Relaxed point defects in GaTi3O12Tl9 (Pm)

Each is one defect in a periodic cell, named by the atoms that it adds and removes. Nearby atoms may have rearranged, and its site needn't be the most stable one. Unless it was free, the lattice is the bulk crystal's, which may come from another functional.

One O vacancy (Ga4O47Ti12Tl36, charge +2), loosely relaxed in r2SCAN:
99
Lattice="0.0333 7.6465 -9.8726 0.0333 -7.6465 -9.8726 -12.8203 0 -0.0242" pbc="T T T"
Ga -11.726 0.002 -19.6
O -10.621 0.012 -18.051
Tl -8.175 0.036 -17.208
Tl -1.952 0.072 -17.196
O -4.393 0.228 -16.795
Tl -11.469 -1.846 -16.579
Tl -11.452 1.899 -16.608
O -8.696 -1.89 -15.689
O -8.795 2.004 -15.646
O -5.5 -1.794 -15.127
Ti -5.056 0.074 -15.138
O -5.797 2.252 -15.003
O -6.843 -3.822 -14.507
Ti -7.404 -1.948 -14.464
O -6.974 0.02 -14.36
Ti -7.518 1.789 -14.422
O -3.778 0.174 -13.916
O -3.623 3.825 -13.769
O -3.794 -3.824 -13.73
Tl -1.324 -3.823 -13.496
Tl -1.233 0.067 -13.404
Tl -1.214 3.824 -13.422
Tl -10.676 -1.866 -12.939
Tl -10.686 1.941 -12.877
O -8.138 -1.947 -12.793
O -8.074 2.179 -12.759
Tl -4.298 -5.738 -12.323
Tl -4.297 -1.908 -12.324
Tl -4.268 2.019 -12.238
Tl -4.267 5.63 -12.237
O -1.968 -5.789 -11.975
O -1.967 -1.857 -11.975
O -1.95 1.933 -11.879
O -1.949 5.714 -11.88
Tl -7.075 -3.822 -11.533
Tl -6.992 0.007 -11.536
Tl -7.013 3.822 -11.251
O -10.512 -3.823 -11.121
O -10.475 0.034 -11.111
O -10.577 3.82 -11.035
Ti -1.284 -5.737 -10.282
O -0.816 -3.823 -10.314
Ti -1.284 -1.909 -10.282
O -0.792 0.001 -10.207
Ti -1.313 1.907 -10.167
Ti -1.312 5.741 -10.168
O -0.878 3.823 -10.1
Tl -9.236 -5.827 -9.89
Tl -9.237 -1.815 -9.891
Ti -11.717 -3.823 -9.769
Tl -9.275 1.813 -9.812
Tl -9.275 5.834 -9.815
O -12.174 -5.707 -9.651
O -12.175 -1.939 -9.651
Ga -11.76 -0.001 -9.726
Ti -11.759 3.823 -9.66
O -12.206 1.931 -9.551
O -12.205 5.716 -9.553
O -2.541 -5.717 -9.009
O -2.541 -1.928 -9.01
O -2.592 1.856 -8.911
O -2.591 5.793 -8.912
Tl -4.991 -5.627 -8.565
Tl -4.991 -2.016 -8.565
Tl -5.055 1.892 -8.392
Tl -5.054 5.755 -8.392
O -10.679 -3.822 -8.226
O -10.656 -0.013 -8.177
O -10.711 3.824 -8.136
Tl -8.177 -3.82 -7.374
Tl -1.86 -3.823 -7.391
Tl -8.151 3.824 -7.351
Tl -1.984 -0.071 -7.323
Tl -8.21 -0.036 -7.334
Tl -2.035 3.824 -7.272
O -4.194 -3.821 -7.076
O -4.421 3.823 -7.018
O -4.425 -0.226 -6.922
Tl -11.485 -1.895 -6.732
Tl -11.502 1.85 -6.707
O -8.833 -1.997 -5.77
O -8.73 1.895 -5.818
Ga -4.753 -3.82 -5.352
Ti -5.09 -0.074 -5.265
O -5.535 1.795 -5.254
Ga -5.004 3.822 -5.277
O -5.831 -2.244 -5.133
Ti -7.439 1.951 -4.591
Ti -7.553 -1.785 -4.549
O -7.009 -0.017 -4.484
O -3.813 -0.172 -4.042
Tl -1.268 -0.065 -3.53
Tl -10.707 1.849 -3.065
Tl -10.721 -1.963 -3.005
O -8.104 -2.187 -2.888
O -8.172 1.949 -2.92
Tl -7.025 -0.007 -1.665
O -10.508 -0.032 -1.239
O -0.824 0 -0.335

One Ga vacancy (Ga3O48Ti12Tl36, charge -3), relaxed in r2SCAN:
99
Lattice="0.0333 7.6465 -9.8726 0.0333 -7.6465 -9.8726 -12.8203 0 -0.0242" pbc="T T T"
O -10.262 -0.001 -17.774
Tl -1.779 0.001 -17.224
Tl -7.966 0 -17.149
O -4.15 0.001 -16.803
Tl -11.513 -1.796 -16.715
Tl -11.513 1.799 -16.716
O -8.679 -1.873 -15.612
O -8.679 1.876 -15.613
O -5.517 -1.863 -15.187
Ti -4.956 0.001 -15.159
O -5.517 1.864 -15.187
O -6.848 -3.818 -14.485
O -6.849 3.819 -14.484
Ti -7.375 -1.921 -14.409
Ti -7.376 1.922 -14.409
O -6.861 0.001 -14.225
O -3.717 0.001 -13.869
O -3.77 -3.829 -13.772
O -3.77 3.829 -13.771
Tl -1.309 -3.813 -13.429
Tl -1.31 3.815 -13.43
Tl -1.246 0 -13.349
Tl -10.642 -1.851 -12.971
Tl -10.64 1.839 -12.969
O -8.147 -2.005 -12.736
O -8.148 2.005 -12.735
Tl -4.249 -5.715 -12.263
Tl -4.366 -1.982 -12.343
Tl -4.364 1.983 -12.342
Tl -4.249 5.716 -12.262
O -2.06 -1.899 -11.969
O -2.058 1.901 -11.969
O -1.866 -5.704 -11.909
O -1.864 5.705 -11.909
Tl -7.004 0.001 -11.586
Tl -7.236 -3.956 -11.463
Tl -7.236 3.956 -11.463
O -10.527 0 -11.073
O -10.669 -3.498 -11.047
O -10.67 3.5 -11.05
O -0.779 0 -10.47
O -0.856 -3.718 -10.292
Ti -1.378 -1.877 -10.256
Ti -1.377 1.878 -10.255
O -0.858 3.721 -10.289
Ti -1.171 -5.791 -10.171
Ti -1.171 5.794 -10.171
Tl -9.208 -1.793 -9.842
Tl -9.21 1.796 -9.84
Tl -9.706 -6.039 -9.717
Ti -11.802 -3.662 -9.655
Ga -11.801 0 -9.685
Ti -11.802 3.664 -9.656
Tl -9.704 6.04 -9.718
O -12.181 -5.533 -9.503
O -12.181 5.535 -9.504
O -12.392 -1.821 -9.34
O -12.39 1.822 -9.342
O -2.648 -1.827 -8.998
O -2.647 1.828 -8.997
O -2.417 -5.663 -8.859
O -2.417 5.667 -8.86
Tl -4.936 -5.749 -8.433
Tl -5.083 -1.941 -8.401
Tl -5.083 1.94 -8.401
Tl -4.936 5.75 -8.433
O -10.574 0 -8.196
O -10.714 -3.637 -8.123
O -10.712 3.639 -8.125
Tl -8.21 -3.94 -7.419
Tl -8.06 0 -7.37
Tl -8.209 3.941 -7.42
Tl -1.982 -3.747 -7.292
Tl -1.945 0.001 -7.329
Tl -1.982 3.75 -7.292
O -4.342 -3.817 -7.031
O -4.296 -0.001 -6.958
O -4.343 3.817 -7.032
Tl -11.419 -1.811 -6.659
Tl -11.418 1.817 -6.659
O -8.704 -1.931 -5.934
O -8.703 1.934 -5.936
Ga -5.015 -3.826 -5.303
O -5.555 -1.874 -5.33
Ti -5.017 0 -5.278
O -5.555 1.874 -5.332
Ga -5.015 3.826 -5.304
Ti -7.438 -1.933 -4.667
Ti -7.437 1.935 -4.668
O -6.975 0.001 -4.55
O -3.737 0.001 -4.018
Tl -1.214 0.001 -3.422
O -8.239 -2.016 -3.029
Tl -10.715 -1.9 -3.005
Tl -10.715 1.887 -3.01
O -8.239 2.016 -3.03
Tl -7.491 0 -1.736
O -10.123 0.001 -1.646
O -1 0.002 -0.323

One Ga vacancy (Ga3O48Ti12Tl36, charge -2, atomic moments summing to 0.8 μB), loosely relaxed in r2SCAN:
99
Lattice="0.0333 7.6465 -9.8726 0.0333 -7.6465 -9.8726 -12.8203 0 -0.0242" pbc="T T T"
O -10.235 0.07 -17.829
Tl -7.921 0.036 -17.171
Tl -1.779 0.017 -17.191
Tl -11.495 -1.793 -16.767
O -4.141 0.006 -16.788
Tl -11.429 1.89 -16.566
O -8.674 -1.862 -15.682
O -8.684 1.894 -15.646
O -5.537 -1.861 -15.2
Ti -4.964 0.001 -15.153
O -5.538 1.865 -15.185
O -6.868 -3.818 -14.505
O -6.859 3.819 -14.456
Ti -7.399 -1.916 -14.446
Ti -7.396 1.92 -14.422
O -6.885 0 -14.252
O -3.738 -0.001 -13.852
O -3.807 -3.825 -13.75
O -3.775 3.821 -13.748
Tl -1.366 -3.817 -13.398
Tl -1.327 3.816 -13.407
Tl -1.265 -0.003 -13.32
Tl -10.663 -1.836 -12.98
Tl -10.66 1.816 -12.944
O -8.188 -2.01 -12.778
O -8.184 1.992 -12.756
Tl -4.309 -5.713 -12.273
Tl -4.389 -1.977 -12.325
Tl -4.36 1.971 -12.322
Tl -4.243 5.715 -12.259
O -1.954 -5.691 -11.87
O -2.089 -1.898 -11.926
O -2.054 1.914 -11.929
O -1.862 5.698 -11.879
Tl -7.019 -0.009 -11.621
Tl -7.269 -3.933 -11.485
Tl -7.199 3.927 -11.532
O -10.669 -3.56 -11.059
O -10.507 -0.017 -11.094
O -10.649 3.556 -11.083
O -0.762 -0.004 -10.452
O -0.854 -3.723 -10.273
Ti -1.232 -5.783 -10.16
Ti -1.373 -1.873 -10.233
Ti -1.351 1.877 -10.231
O -0.844 3.733 -10.24
Ti -1.157 5.806 -10.155
Tl -9.189 -1.798 -9.866
Tl -9.183 1.799 -9.869
Tl -9.579 5.902 -9.755
Tl -10.042 -6.237 -9.748
Ti -11.802 -3.664 -9.663
Ga -11.775 -0.004 -9.702
Ti -11.786 3.688 -9.683
O -12.227 -5.547 -9.484
O -12.133 5.573 -9.541
O -12.323 1.832 -9.379
O -12.349 -1.834 -9.346
O -2.62 -1.818 -8.96
O -2.598 1.809 -8.956
O -2.445 -5.651 -8.829
O -2.384 5.673 -8.827
Tl -4.936 -5.735 -8.418
Tl -5.058 -1.946 -8.395
Tl -5.041 1.931 -8.4
Tl -4.901 5.741 -8.423
O -10.541 -0.016 -8.219
O -10.69 3.696 -8.154
O -10.7 -3.717 -8.136
Tl -8.212 -3.956 -7.46
Tl -8.047 -0.008 -7.389
Tl -8.158 3.908 -7.4
Tl -1.992 -3.754 -7.252
Tl -1.934 -0.008 -7.284
Tl -1.973 3.758 -7.267
O -4.34 -3.815 -7.006
O -4.325 3.813 -7.022
O -4.288 -0.012 -6.945
Tl -11.356 -1.807 -6.682
Tl -11.387 1.821 -6.704
O -8.684 -1.96 -5.96
O -8.704 1.926 -5.944
Ga -5.019 -3.83 -5.28
O -5.56 -1.878 -5.305
Ti -5.016 -0.004 -5.272
O -5.558 1.871 -5.336
Ga -5.021 3.83 -5.304
Ti -7.44 -1.936 -4.668
Ti -7.431 1.93 -4.683
O -6.979 -0.002 -4.543
O -3.74 0.003 -4.009
Tl -1.238 0.019 -3.383
Tl -10.674 1.991 -3.105
O -8.27 -1.994 -3.033
Tl -10.732 -1.896 -3.028
O -8.241 2.017 -3.045
Tl -7.457 0.037 -1.743
O -10.157 0.047 -1.635
O -1.019 0.019 -0.313

One Ti vacancy (Ga4O48Ti11Tl36, charge -4), relaxed in r2SCAN:
99
Lattice="0.0333 7.6465 -9.8726 0.0333 -7.6465 -9.8726 -12.8203 0 -0.0242" pbc="T T T"
Ga -11.748 -0.137 -19.574
O -10.602 -0.187 -18.015
Tl -8.171 0.172 -17.332
Tl -1.848 -0.095 -17.194
O -4.231 -0.001 -16.835
Tl -11.599 1.997 -16.78
Tl -11.357 -1.879 -16.513
O -8.643 -1.826 -15.862
O -8.669 1.898 -15.598
O -5.505 -1.872 -15.204
Ti -4.962 0.01 -15.157
O -5.518 1.893 -15.184
O -6.918 -3.824 -14.578
Ti -7.405 -1.89 -14.575
Ti -7.375 1.901 -14.392
O -6.859 0.001 -14.347
O -6.837 3.822 -14.291
O -3.69 -0.002 -13.904
O -3.8 -3.824 -13.737
O -3.823 3.821 -13.687
Tl -1.404 3.822 -13.49
Tl -1.32 -3.823 -13.408
Tl -1.149 -0.006 -13.247
O -8.235 -1.904 -12.951
Tl -10.668 1.891 -12.97
Tl -10.725 -1.933 -12.834
O -8.163 1.892 -12.723
Tl -4.255 -5.715 -12.257
Tl -4.256 -1.934 -12.256
Tl -4.368 1.893 -12.302
Tl -4.367 5.751 -12.302
O -2.057 1.961 -11.968
O -2.056 5.684 -11.97
O -1.872 -5.719 -11.891
O -1.872 -1.928 -11.89
Tl -7.53 -3.825 -11.58
O -10.086 -3.823 -11.492
Tl -7.254 -0.186 -11.526
Tl -7.099 3.822 -11.536
O -10.558 0.289 -11.114
O -10.634 3.822 -11.032
O -0.792 0.108 -10.395
O -0.839 3.823 -10.367
Ti -1.362 1.934 -10.263
Ti -1.362 5.712 -10.264
Ti -1.151 -5.671 -10.151
O -1.003 -3.824 -10.109
Ti -1.152 -1.976 -10.15
Tl -9.216 1.812 -9.836
Tl -9.215 5.833 -9.837
Tl -9.748 -5.438 -9.683
Tl -9.748 -2.209 -9.684
Ga -11.782 0.135 -9.697
Ti -11.78 3.823 -9.644
O -12.171 -5.913 -9.487
O -12.173 -1.735 -9.482
O -12.35 1.999 -9.379
O -12.35 5.647 -9.379
O -2.635 1.944 -9.001
O -2.635 5.703 -9.003
O -2.398 -5.866 -8.841
O -2.4 -1.781 -8.84
Tl -4.922 -5.693 -8.42
Tl -4.923 -1.956 -8.42
Tl -5.075 1.908 -8.391
Tl -5.075 5.737 -8.39
O -10.652 3.823 -8.164
O -10.639 0.188 -8.136
O -10.351 -3.827 -7.842
Tl -8.208 -0.174 -7.458
Tl -8.073 3.823 -7.438
Tl -8.047 -3.825 -7.264
Tl -1.89 -3.824 -7.307
Tl -1.883 0.095 -7.32
Tl -2.02 3.824 -7.309
O -4.26 -3.824 -6.971
O -4.266 -0.002 -6.963
O -4.36 3.822 -7.02
Tl -11.635 -1.996 -6.91
Tl -11.39 1.886 -6.638
O -8.677 1.829 -5.99
O -8.703 -1.9 -5.725
Ga -5.012 -3.825 -5.264
O -5.55 -1.896 -5.309
Ti -4.997 -0.011 -5.285
O -5.539 1.871 -5.33
Ga -5.031 3.822 -5.283
Ti -7.439 1.89 -4.703
Ti -7.408 -1.904 -4.521
O -6.894 -0.003 -4.479
O -3.723 0 -4.032
Tl -1.182 0.004 -3.376
Tl -10.699 -1.911 -3.098
O -8.269 1.9 -3.079
Tl -10.758 1.914 -2.952
O -8.195 -1.895 -2.851
Tl -7.286 0.184 -1.655
O -10.592 -0.296 -1.246
O -0.826 -0.11 -0.525

One Ti vacancy (Ga4O48Ti11Tl36, charge -3, atomic moments summing to 0.8 μB), loosely relaxed in r2SCAN:
99
Lattice="0.0333 7.6465 -9.8726 0.0333 -7.6465 -9.8726 -12.8203 0 -0.0242" pbc="T T T"
Ga -11.74 -0.107 -19.607
O -10.591 -0.126 -18.049
Tl -8.135 0.144 -17.301
Tl -1.84 -0.082 -17.166
Tl -11.598 2.022 -16.855
O -4.211 0.008 -16.826
Tl -11.345 -1.866 -16.554
O -8.646 -1.83 -15.858
O -8.671 1.91 -15.64
O -5.499 -1.869 -15.214
Ti -4.962 0.019 -15.158
O -5.533 1.898 -15.196
O -6.915 -3.824 -14.599
Ti -7.388 -1.895 -14.588
O -6.87 0.004 -14.367
Ti -7.389 1.909 -14.415
O -6.856 3.823 -14.306
O -3.703 0.013 -13.894
O -3.802 -3.826 -13.746
O -3.827 3.829 -13.708
Tl -1.412 3.822 -13.493
Tl -1.341 -3.811 -13.418
Tl -1.181 -0.005 -13.219
O -8.208 -1.912 -12.954
Tl -10.664 1.861 -12.958
Tl -10.663 -1.857 -12.926
O -8.187 1.883 -12.748
Tl -4.244 -5.709 -12.263
Tl -4.297 -1.944 -12.288
Tl -4.378 1.913 -12.312
Tl -4.355 5.739 -12.298
O -1.861 -5.705 -11.877
O -1.942 -1.943 -11.887
O -2.072 1.994 -11.943
O -2.037 5.67 -11.933
Tl -7.496 -3.789 -11.559
Tl -7.225 -0.166 -11.551
Tl -7.122 3.807 -11.55
O -10.101 -3.742 -11.444
O -10.544 0.147 -11.089
O -10.608 3.767 -11.033
O -0.805 0.098 -10.433
Ti -1.364 1.931 -10.251
O -0.823 3.812 -10.296
Ti -1.233 -1.963 -10.154
Ti -1.329 5.711 -10.238
Ti -1.146 -5.656 -10.144
O -1.043 -3.803 -10.077
Tl -9.198 1.755 -9.852
Tl -9.191 5.849 -9.857
Tl -9.644 -5.55 -9.701
Tl -10.046 -2.326 -9.676
Ga -11.818 0.119 -9.698
Ti -11.748 3.801 -9.644
O -12.131 -5.864 -9.535
O -12.261 -1.734 -9.415
O -12.324 1.963 -9.381
O -12.269 5.651 -9.437
O -2.621 1.914 -8.977
O -2.582 5.717 -8.959
O -2.469 -1.744 -8.855
O -2.372 -5.874 -8.822
Tl -4.905 -5.703 -8.423
Tl -4.956 -1.939 -8.425
Tl -5.066 1.903 -8.392
Tl -5.037 5.737 -8.386
O -10.623 0.096 -8.154
O -10.643 3.791 -8.151
O -10.334 -3.725 -7.886
Tl -8.206 -0.199 -7.464
Tl -8.087 3.813 -7.449
Tl -8.01 -3.794 -7.262
Tl -1.919 -3.794 -7.303
Tl -1.913 0.082 -7.292
Tl -2.005 3.808 -7.292
O -4.281 -3.813 -6.986
O -4.348 3.811 -7.027
O -4.278 -0.003 -6.948
Tl -11.581 -1.916 -6.755
Tl -11.34 1.87 -6.65
O -8.665 1.798 -5.993
O -8.715 -1.886 -5.728
Ga -5.024 -3.817 -5.277
O -5.578 -1.89 -5.311
Ti -5.001 -0.014 -5.269
O -5.544 1.865 -5.316
Ga -5.026 3.817 -5.297
Ti -7.435 1.893 -4.697
Ti -7.424 -1.904 -4.515
O -6.903 0.002 -4.443
O -3.719 -0.011 -4.024
Tl -1.187 0.001 -3.342
Tl -10.703 -1.942 -3.067
O -8.273 1.945 -3.07
Tl -10.755 1.919 -2.947
O -8.216 -1.908 -2.849
Tl -7.246 0.17 -1.696
O -10.563 -0.227 -1.273
O -0.813 -0.097 -0.501

One Tl vacancy (Ga4O48Ti12Tl35, charge -1), loosely relaxed in r2SCAN:
99
Lattice="0.0333 7.6465 -9.8726 0.0333 -7.6465 -9.8726 -12.8203 0 -0.0242" pbc="T T T"
Ga -11.601 0.013 -19.583
O -10.688 -0.043 -17.939
Tl -8.262 0.128 -17.368
Tl -1.856 -0.001 -17.175
O -4.236 0.015 -16.82
Tl -11.43 -1.92 -16.572
Tl -11.438 1.876 -16.576
O -8.683 -1.81 -15.783
O -8.748 1.902 -15.673
O -5.56 -1.859 -15.189
Ti -4.99 0.015 -15.157
O -5.571 1.886 -15.19
O -6.933 -3.812 -14.534
Ti -7.435 -1.89 -14.503
Ti -7.437 1.917 -14.46
O -6.892 3.822 -14.391
O -6.908 0.014 -14.318
O -3.718 0.004 -13.894
O -3.825 -3.83 -13.757
O -3.811 3.835 -13.711
Tl -1.383 -3.851 -13.455
Tl -1.251 -0.02 -13.357
Tl -1.377 3.842 -13.437
Tl -10.695 -1.869 -12.882
Tl -10.68 1.863 -12.911
O -8.213 -1.961 -12.833
O -8.206 1.942 -12.783
Tl -4.377 -5.709 -12.289
Tl -4.337 -1.973 -12.301
Tl -4.317 1.936 -12.306
Tl -4.327 5.772 -12.277
O -1.99 -5.763 -11.863
O -1.975 -1.937 -11.902
O -1.984 1.892 -11.916
O -1.95 5.798 -11.892
Tl -7.049 -0.016 -11.653
Tl -7.104 3.851 -11.634
Tl -7.431 -3.902 -11.483
O -10.497 0.032 -11.097
O -10.57 3.77 -11.081
O -10.398 -3.657 -11.028
Ti -1.211 -5.731 -10.213
O -0.724 -3.831 -10.247
Ti -1.265 -1.948 -10.213
O -0.807 -0.016 -10.222
Ti -1.316 1.907 -10.215
O -0.856 3.821 -10.227
Ti -1.257 5.754 -10.2
Tl -9.204 -1.702 -9.814
Tl -9.201 1.838 -9.824
Tl -9.219 5.727 -9.837
O -12.054 -5.7 -9.708
Ti -11.606 -3.82 -9.701
Ga -11.769 0.005 -9.706
Ti -11.746 3.795 -9.703
O -12.245 1.921 -9.555
O -12.17 5.672 -9.558
O -12.176 -1.926 -9.549
O -2.422 -5.723 -8.889
O -2.519 -1.956 -8.937
O -2.575 1.898 -8.945
O -2.515 5.771 -8.927
Tl -4.959 -5.703 -8.424
Tl -5.016 -1.971 -8.411
Tl -5.046 1.936 -8.425
Tl -5.022 5.756 -8.418
O -10.634 0.033 -8.179
O -10.678 3.765 -8.19
O -10.695 -3.79 -8.101
Tl -8.234 -3.907 -7.459
Tl -8.047 -0.016 -7.321
Tl -1.94 -0.007 -7.333
Tl -2.033 3.816 -7.276
Tl -8.043 3.861 -7.346
Tl -1.99 -3.811 -7.24
O -4.337 -3.817 -6.979
O -4.314 -0.008 -6.963
O -4.38 3.832 -7.029
Tl -11.463 -1.836 -6.711
Tl -11.363 1.867 -6.647
O -8.721 -1.948 -5.895
O -8.742 1.9 -5.926
Ga -5.044 -3.82 -5.259
O -5.598 -1.879 -5.289
Ti -5.046 0.003 -5.291
O -5.602 1.88 -5.312
Ga -5.062 3.83 -5.3
Ti -7.473 -1.914 -4.609
Ti -7.49 1.924 -4.644
O -6.997 0.007 -4.543
O -3.76 0.021 -4.038
Tl -1.29 0.028 -3.507
Tl -10.758 -1.91 -3.016
O -8.301 1.961 -3
O -8.26 -1.915 -2.943
Tl -10.756 1.841 -2.685
Tl -7.432 0.127 -1.656
O -10.438 -0.193 -1.227
O -0.729 0.007 -0.3

One interstitial O atom (Ga4O49Ti12Tl36, charge -2), loosely relaxed in r2SCAN:
101
Lattice="0.0333 7.6465 -9.8726 0.0333 -7.6465 -9.8726 -12.8203 0 -0.0242" pbc="T T T"
Ga -11.696 -0.023 -19.705
O -10.71 -0.101 -18.102
Tl -8.081 -0.002 -17.246
Tl -1.892 0.04 -17.122
O -4.28 0.032 -16.848
Tl -11.394 -2.018 -16.657
Tl -11.414 1.819 -16.621
O -8.702 -1.93 -15.775
O -8.756 1.889 -15.763
O -5.557 -1.881 -15.211
Ti -5.024 0.008 -15.186
O -5.602 1.885 -15.237
Ti -7.431 -1.921 -14.508
Ti -7.462 1.914 -14.513
O -6.955 3.831 -14.531
O -6.876 -3.823 -14.438
O -6.957 -0.008 -14.429
O -3.767 0.017 -13.913
O -3.781 -3.813 -13.767
O -3.902 3.81 -13.724
Tl -1.351 -3.826 -13.468
Tl -1.315 3.714 -13.392
Tl -1.272 0.129 -13.235
Tl -10.69 -1.794 -12.88
Tl -10.836 1.862 -12.931
O -8.219 -1.938 -12.848
O -8.153 1.932 -12.828
Tl -4.314 -5.717 -12.312
Tl -4.329 -1.923 -12.343
Tl -4.493 1.952 -12.334
Tl -4.344 5.655 -12.272
O -1.959 -5.782 -11.879
O -1.994 -1.913 -11.94
O -2.275 1.964 -11.771
O -1.991 5.603 -11.776
Tl -7.148 -3.778 -11.591
Tl -7.098 0.029 -11.626
Tl -7.264 3.818 -11.578
O -12.602 2.782 -11.489
O -10.543 -3.74 -11.086
O -10.471 0.03 -11.065
O -10.211 3.789 -11.075
O -0.727 0.038 -10.406
Ti -1.239 1.964 -10.259
Ti -1.273 -5.716 -10.191
O -0.841 -3.79 -10.219
Ti -1.288 -1.863 -10.25
O -12.089 5.648 -10.053
Ti -1.307 5.708 -10.101
Ti -11.795 3.692 -9.992
Tl -9.234 -5.823 -9.904
Tl -9.21 -1.76 -9.787
Tl -9.196 1.851 -9.805
O -12.148 -5.679 -9.668
Ti -11.729 -3.782 -9.72
Ga -11.744 0.023 -9.677
Tl -9.284 5.662 -9.699
O -12.224 -1.896 -9.556
O -0.977 3.884 -9.591
O -12.199 1.846 -9.2
O -2.525 -1.81 -8.968
O -2.518 -5.694 -8.907
O -2.439 1.799 -8.839
O -2.564 5.915 -8.808
Tl -4.881 1.895 -8.53
Tl -5.008 -5.693 -8.435
Tl -5.008 -1.896 -8.417
O -10.664 3.871 -8.352
Tl -5.001 5.724 -8.44
O -10.701 -3.806 -8.189
O -10.551 -0.118 -8.161
Tl -8.118 -3.832 -7.364
Tl -1.987 -3.765 -7.257
Tl -8.052 0.032 -7.336
Tl -1.872 0.027 -7.292
Tl -8.042 3.758 -7.346
Tl -1.965 3.773 -7.221
O -4.406 3.788 -7.055
O -4.347 -3.803 -7.017
O -4.263 0.005 -6.926
Tl -11.51 1.949 -6.847
Tl -11.388 -1.848 -6.657
O -8.755 -1.862 -5.886
O -8.685 1.89 -5.829
Ga -5.077 -3.817 -5.307
O -5.613 -1.871 -5.335
Ti -5.01 -0.011 -5.266
Ga -5.023 3.816 -5.309
O -5.549 1.867 -5.234
Ti -7.482 -1.909 -4.628
Ti -7.43 1.91 -4.558
O -6.947 -0.004 -4.45
O -3.737 -0.051 -3.998
Tl -1.291 -0.101 -3.421
Tl -10.736 1.901 -3.086
O -8.249 -1.951 -2.966
Tl -10.763 -1.971 -2.921
O -8.239 1.961 -2.905
Tl -7.187 -0.075 -1.727
O -10.484 0.114 -1.319
O -0.82 0.002 -0.227

One interstitial O atom (Ga4O49Ti12Tl36, charge -1, atomic moments summing to 0.8 μB), loosely relaxed in r2SCAN:
101
Lattice="0.0333 7.6465 -9.8726 0.0333 -7.6465 -9.8726 -12.8203 0 -0.0242" pbc="T T T"
Ga -11.684 -0.021 -19.736
O -10.677 -0.117 -18.148
Tl -8.046 -0.003 -17.312
Tl -1.82 0.051 -17.065
Tl -11.351 -2.004 -16.675
O -4.207 0.035 -16.739
Tl -11.362 1.821 -16.645
O -8.701 -1.943 -15.86
O -8.76 1.887 -15.849
O -5.546 -1.891 -15.187
O -5.604 1.88 -15.186
Ti -5.035 0.008 -15.124
Ti -7.457 -1.933 -14.566
Ti -7.495 1.912 -14.569
O -6.996 3.831 -14.59
O -6.904 -3.827 -14.482
O -7.001 -0.017 -14.49
O -3.865 0.049 -13.753
O -3.828 -3.824 -13.697
O -4.004 3.774 -13.603
Tl -1.404 -3.842 -13.451
Tl -1.366 3.736 -13.343
Tl -1.337 0.116 -13.204
Tl -10.882 1.876 -12.951
O -8.259 -1.937 -12.913
Tl -10.742 -1.797 -12.898
O -8.193 1.925 -12.892
Tl -4.345 -5.734 -12.25
Tl -4.358 -1.956 -12.233
Tl -4.494 1.954 -12.244
Tl -4.377 5.708 -12.189
O -2.006 -1.927 -11.905
O -1.985 -5.776 -11.83
Tl -7.203 -3.792 -11.658
Tl -7.173 0.001 -11.713
O -2.324 1.962 -11.683
Tl -7.31 3.822 -11.656
O -2.022 5.594 -11.709
O -12.675 2.812 -11.49
O -10.536 -3.745 -11.127
O -10.462 0.045 -11.112
O -10.227 3.757 -11.127
O -0.729 0.049 -10.381
Ti -1.268 -5.717 -10.156
O -0.841 -3.793 -10.175
Ti -1.279 -1.866 -10.225
Ti -1.201 1.969 -10.223
O -12.074 5.65 -10.099
Ti -1.292 5.709 -10.059
Ti -11.765 3.71 -10.002
Tl -9.235 -5.814 -9.937
Tl -9.178 1.84 -9.867
Tl -9.209 -1.781 -9.815
Tl -9.271 5.693 -9.761
O -12.122 -5.685 -9.71
Ti -11.715 -3.785 -9.748
Ga -11.717 0.017 -9.71
O -12.193 -1.892 -9.606
O -0.932 3.889 -9.516
O -12.151 1.847 -9.238
O -2.495 -1.801 -8.925
O -2.482 -5.702 -8.841
O -2.379 1.832 -8.743
O -2.514 5.897 -8.722
Tl -4.763 1.9 -8.481
Tl -4.957 -5.697 -8.36
Tl -4.975 -1.929 -8.379
O -10.635 3.882 -8.39
Tl -4.944 5.767 -8.372
O -10.677 -3.798 -8.23
O -10.521 -0.11 -8.197
Tl -8.081 -3.828 -7.426
Tl -8.01 0.037 -7.406
Tl -8.015 3.762 -7.429
Tl -1.944 -3.767 -7.211
Tl -1.843 -0.012 -7.227
Tl -1.913 3.788 -7.21
O -4.327 3.748 -7.003
O -4.308 -3.81 -6.936
O -4.252 0.029 -6.917
Tl -11.469 1.942 -6.879
Tl -11.332 -1.85 -6.674
O -8.742 -1.851 -5.969
O -8.69 1.896 -5.923
Ga -5.097 -3.822 -5.257
O -5.6 -1.87 -5.301
Ti -5.018 -0.003 -5.253
Ga -5.028 3.806 -5.265
O -5.56 1.871 -5.239
Ti -7.501 -1.902 -4.68
Ti -7.464 1.91 -4.623
O -6.972 0.002 -4.501
O -3.763 -0.038 -3.971
Tl -1.318 -0.095 -3.369
Tl -10.782 1.906 -3.113
Tl -10.807 -1.966 -2.959
O -8.289 -1.951 -3.029
O -8.292 1.958 -2.983
Tl -7.249 -0.056 -1.795
O -10.483 0.107 -1.364
O -0.819 -0.004 -0.191
